Relaxed surfaces of FeMoN2 (P63/mmc)

Miller indices refer to the conventional cell with roughly a = 2.9 Å, c = 10.9 Å. A slab's termination, or an adsorbate's site, needn't be the most stable one. Unless it was free, the lattice is the bulk crystal's, which may come from another functional.

A (10-13) slab (20 Fe, 20 Mo and 40 N atoms, net moment 2.6 μB), relaxed in r2SCAN:
80
Lattice="2.8651 0 0 0 26.4445 0 0 0 24.8335" pbc="T T F"
N 0 24.204 7.851
Fe 0 26.164 7.923
N 1.433 11.025 8.041
Mo 1.433 22.715 8.009
Mo 0 9.629 8.143
N 0 4.423 8.195
N 1.433 17.657 8.237
N 1.433 1.113 8.422
Fe 1.433 5.773 8.492
N 0 7.555 8.518
Fe 0 18.951 8.479
N 1.433 20.678 8.509
N 0 14.266 8.615
Mo 0 2.601 8.779
Fe 0 12.282 8.842
Mo 1.433 15.729 8.831
Fe 1.433 24.886 9.451
Mo 0 21.267 9.941
Mo 1.433 8.075 9.975
N 1.433 22.833 9.99
N 0 9.623 10.084
N 1.433 2.983 10.24
N 0 16.209 10.268
Fe 1.433 17.841 10.342
Fe 0 4.629 10.352
N 1.433 6.104 10.64
N 1.433 12.64 10.629
N 0 19.314 10.642
Mo 1.433 0.934 10.709
N 0 25.825 10.663
Mo 0 14.166 10.75
Fe 1.433 10.374 11.46
Fe 0 23.477 11.56
N 0 1.511 12.142
Mo 0 6.713 12.072
N 1.433 8.244 12.079
Mo 1.433 19.928 12.069
N 0 21.452 12.059
N 1.433 14.746 12.183
Fe 1.433 3.119 12.417
Fe 0 16.341 12.417
N 0 4.727 12.692
N 1.433 17.936 12.65
N 0 11.23 12.774
Mo 1.433 12.754 12.765
N 1.433 24.438 12.755
Mo 0 25.969 12.762
Fe 0 9.205 13.273
Fe 1.433 22.309 13.373
Mo 1.433 5.303 14.124
Mo 0 18.516 14.083
N 1.433 0.133 14.194
N 0 6.857 14.171
N 0 13.368 14.192
N 1.433 20.042 14.205
Fe 0 1.609 14.482
Fe 1.433 14.841 14.492
N 1.433 3.255 14.593
N 0 16.473 14.565
N 0 23.059 14.749
N 1.433 9.85 14.843
Mo 0 11.415 14.892
Mo 1.433 24.607 14.859
Fe 1.433 7.796 15.383
Mo 1.433 16.953 16.003
Fe 0 20.4 15.992
Mo 0 3.637 16.055
N 0 18.417 16.219
Fe 1.433 0.465 16.342
N 1.433 12.005 16.324
N 0 25.127 16.316
N 1.433 5.125 16.412
Fe 0 13.731 16.354
N 0 1.815 16.639
N 1.433 15.025 16.596
Mo 0 23.053 16.691
Mo 1.433 9.967 16.825
N 1.433 21.657 16.792
Fe 0 6.518 16.911
N 0 8.478 16.983

A (10-13) slab (10 Fe, 10 Mo and 20 N atoms, net moment 0.6 μB), relaxed in r2SCAN with the first 16 atoms held:
40
Lattice="2.8651 0 0 1.4326 13.2222 0 0 0 24.4917" pbc="T T F"
Fe 2.865 9.032 10.484
Mo 1.433 5.377 10.996
N 2.865 6.924 11.05
N 1.433 0.08 11.391
Fe 2.865 1.722 11.509
N 1.433 3.364 11.627
N 1.433 9.742 11.969
Mo 2.865 11.289 12.022
Fe 1.433 7.635 12.535
Mo 2.865 3.98 13.047
N 1.433 5.527 13.1
N 1.433 11.905 13.442
Fe 1.433 0.325 13.56
N 2.865 1.967 13.678
N 2.865 8.345 14.019
Mo 1.433 9.893 14.073
N 1.433 2.997 7.376
Fe 2.865 4.3 7.568
N 1.433 5.846 7.618
N 1.433 12.922 7.831
Mo 1.433 1.051 8.008
Fe 1.433 10.097 8.824
Mo 2.865 6.695 8.854
N 1.433 8.208 8.896
N 2.865 1.575 9.451
Fe 1.433 3.206 9.456
N 2.865 4.745 9.642
N 2.865 11.192 9.874
Mo 1.433 12.726 9.935
Fe 2.865 6.18 14.707
Mo 1.433 2.589 15.092
N 2.865 4.113 15.104
N 2.865 10.497 15.509
Fe 1.433 12.199 15.489
N 1.433 0.55 15.886
Mo 2.865 8.456 16.003
N 1.433 6.986 16.267
Fe 1.433 5.016 16.39
Mo 2.865 1.413 17.144
N 1.433 2.848 17.136

A (10-14) slab (12 Fe, 12 Mo and 24 N atoms, net moment 1.7 μB), relaxed in r2SCAN:
48
Lattice="2.8651 0 0 0 14.7622 0 0 0 24.4533" pbc="T T F"
N 0 14.122 7.299
N 1.433 2.597 7.358
Mo 1.433 0.629 7.726
N 0 9.037 7.657
Fe 0 3.831 7.783
Mo 1.433 7.588 7.751
Fe 0 10.939 7.939
N 1.433 5.52 8.032
N 1.433 11.999 9.017
N 0 0.889 9.257
Mo 0 13.529 9.334
Fe 1.433 9.68 9.421
Fe 1.433 2.495 9.487
Mo 0 5.954 9.517
N 1.433 7.518 9.737
N 0 3.92 9.961
N 1.433 13.857 10.839
N 0 10.265 10.921
Mo 1.433 11.806 11.161
Mo 1.433 4.347 11.442
Fe 0 7.955 11.408
Fe 0 0.617 11.454
N 0 5.868 11.633
N 1.433 2.286 11.811
N 0 12.225 12.642
N 1.433 8.643 12.821
Fe 1.433 6.555 13.045
Mo 0 10.164 13.011
Fe 1.433 13.894 13
Mo 0 2.705 13.292
N 1.433 4.245 13.532
N 0 0.653 13.614
N 1.433 10.591 14.493
N 0 6.992 14.716
Mo 1.433 8.557 14.936
Fe 0 4.831 15.032
Fe 0 12.016 14.966
Mo 1.433 0.981 15.119
N 1.433 13.621 15.196
N 0 2.512 15.437
N 0 8.991 16.422
Fe 1.433 3.571 16.514
Mo 0 6.922 16.702
Fe 1.433 10.68 16.67
Mo 0 13.881 16.727
N 1.433 5.473 16.796
N 0 11.914 17.095
N 1.433 0.388 17.155

A (10-10) slab (10 Fe, 10 Mo and 20 N atoms), relaxed in r2SCAN:
40
Lattice="2.8651 0 0 0 10.9278 0 0 0 26.1592" pbc="T T F"
N 0 6.837 7.499
N 0 9.567 7.5
Mo 1.433 2.739 8.12
Fe 1.433 5.536 8.074
Fe 1.433 10.869 8.072
Mo 1.433 8.202 8.165
N 0 1.402 8.818
N 0 4.073 8.822
N 1.433 6.902 9.855
N 1.433 9.496 9.858
Mo 0 2.734 10.52
Fe 0 5.471 10.695
Mo 0 8.198 10.67
Fe 0 10.923 10.701
N 1.433 1.439 11.357
N 1.433 4.029 11.359
N 0 6.893 12.315
N 0 9.499 12.317
Mo 1.433 2.733 13.01
Fe 1.433 0 13.08
Fe 1.433 5.464 13.08
Mo 1.433 8.195 13.149
N 0 1.429 13.842
N 0 4.035 13.844
N 1.433 6.898 14.801
N 1.433 9.489 14.802
Fe 0 0.005 15.458
Mo 0 2.73 15.49
Fe 0 5.457 15.465
Mo 0 8.193 15.639
N 1.433 1.432 16.301
N 1.433 4.026 16.304
N 0 6.855 17.337
N 0 9.525 17.342
Mo 1.433 2.726 17.994
Mo 1.433 8.189 18.039
Fe 1.433 0.059 18.088
Fe 1.433 5.391 18.085
N 0 1.36 18.659
N 0 4.09 18.66

A (10-11) slab (20 Fe, 20 Mo and 40 N atoms, net moment 0.4 μB), relaxed in r2SCAN:
80
Lattice="2.8651 0 0 0 22.412 0 0 0 26.6784" pbc="T T F"
Mo 0 2.96 7.887
Fe 0 0.028 8.009
N 1.433 1.503 8.037
Mo 1.433 13.96 7.958
N 1.433 6.916 8.226
N 0 18.004 8.161
N 0 12.581 8.335
Fe 0 5.546 8.503
Fe 1.433 16.618 8.473
N 0 20.637 8.65
N 1.433 9.528 8.808
N 1.433 3.974 8.981
N 0 15.091 8.968
Mo 1.433 19.174 9.098
Mo 0 8.08 9.198
Fe 0 10.831 9.314
Fe 1.433 21.771 9.867
Mo 1.433 2.183 10.2
Mo 0 13.368 10.278
N 0 6.389 10.527
N 1.433 17.546 10.495
N 0 0.723 10.713
N 1.433 11.906 10.752
Fe 1.433 4.793 11.025
Fe 0 15.975 11.028
N 1.433 20.069 11.049
N 0 8.889 11.131
N 0 3.222 11.339
N 1.433 14.428 11.391
Mo 1.433 7.447 11.621
Mo 0 18.631 11.564
Fe 1.433 10.088 12.214
Fe 0 21.254 12.301
Mo 0 1.587 12.632
Mo 1.433 12.785 12.679
N 1.433 5.8 12.927
N 0 17.004 12.895
N 1.433 0.132 13.147
N 0 11.342 13.198
Fe 0 4.229 13.339
Fe 1.433 15.435 13.339
N 1.433 8.327 13.531
N 0 19.529 13.481
N 1.433 2.659 13.751
N 0 13.867 13.783
Mo 0 6.872 14.046
Mo 1.433 18.086 14
Fe 0 9.617 14.378
Fe 1.433 20.783 14.464
Mo 1.433 1.012 15.057
Mo 0 12.24 15.114
N 0 5.237 15.339
N 1.433 16.443 15.288
N 0 21.982 15.547
N 1.433 10.801 15.63
Fe 1.433 3.666 15.653
Fe 0 14.896 15.651
N 1.433 18.965 15.927
N 0 7.736 15.965
N 0 2.07 16.152
N 1.433 13.324 16.183
Mo 0 17.503 16.4
Mo 1.433 6.276 16.479
Fe 1.433 9.1 16.811
Fe 0 20.04 17.364
Mo 0 0.379 17.481
Mo 1.433 11.697 17.58
N 1.433 4.485 17.697
N 0 15.78 17.711
N 1.433 21.343 17.871
N 0 10.234 18.029
Fe 0 2.913 18.175
Fe 1.433 14.252 18.206
N 0 18.29 18.344
N 1.433 1.543 18.453
N 0 12.867 18.517
N 1.433 6.956 18.641
Fe 0 8.431 18.67
Mo 1.433 16.911 18.72
Mo 0 5.499 18.791

A (10-12) slab (10 Fe, 10 Mo and 20 N atoms, net moment 0.4 μB), relaxed in r2SCAN with the first 16 atoms held:
40
Lattice="2.8651 0 0 0 12.0018 0 0 0 25.123" pbc="T T F"
N 1.433 6.944 10.631
Mo 0 5.411 10.843
Mo 1.433 11.411 10.843
N 0 9.878 11.055
N 0 3.535 11.808
Fe 1.433 1.897 11.973
Fe 0 7.898 11.973
N 0 0.259 12.137
N 0 5.918 12.891
Mo 1.433 4.385 13.103
Mo 0 10.386 13.103
N 1.433 8.852 13.315
N 1.433 2.509 14.068
Fe 0 0.871 14.232
Fe 1.433 6.872 14.232
N 1.433 11.235 14.397
N 0 5.358 7.437
N 0 2.435 7.689
Fe 1.433 3.815 7.65
Fe 0 9.829 8.114
N 0 7.915 8.354
N 1.433 11.24 8.362
Mo 1.433 6.376 8.516
Mo 0 0.72 8.568
N 1.433 4.559 9.61
Fe 0 2.991 9.745
Fe 1.433 8.79 9.806
N 1.433 1.331 9.939
N 1.433 4.853 15.199
Mo 1.433 9.373 15.347
Mo 0 3.319 15.368
N 0 7.825 15.501
N 0 1.333 16.327
Fe 1.433 11.736 16.583
N 0 10.147 16.721
Fe 0 5.557 16.883
N 0 3.671 17.447
Mo 0 8.179 17.431
Mo 1.433 2.245 17.533
N 1.433 6.803 17.698
